Relaxed point defects in Y5Cu2Ni10 (Imm2)

Each is one defect in a periodic cell, named by the atoms that it adds and removes. Nearby atoms may have rearranged, and its site needn't be the most stable one. Unless it was free, the lattice is the bulk crystal's, which may come from another functional.

One interstitial He atom (Cu2HeNi10Y5), relaxed in r2SCAN with the lattice free:
18
Lattice="5.1067 0 0 -2.5533 -7.4726 -3.5179 0.0001 -14.9452 -14.0718" pbc="T T T"
Y 2.554 -20.431 -15.836
Ni -1.341 -17.585 -14.69
Ni 1.343 -17.585 -14.69
He 0.001 -14.957 -13.746
Ni 2.554 -16.21 -12.723
Ni 2.554 -13.704 -12.723
Ni -1.37 -14.957 -10.89
Ni 1.372 -14.957 -10.89
Y 2.554 -12.408 -10.215
Ni 0.001 -11.199 -9.367
Y 2.554 -9.483 -8.8
Y 0.001 -10.033 -6.697
Cu 2.554 -8.766 -5.77
Cu 2.554 -6.203 -5.77
Y 0.001 -7.484 -4.556
Ni 1.212 -4.857 -4.136
Ni 3.896 -4.857 -4.136
Ni 0.001 -3.77 -2.331
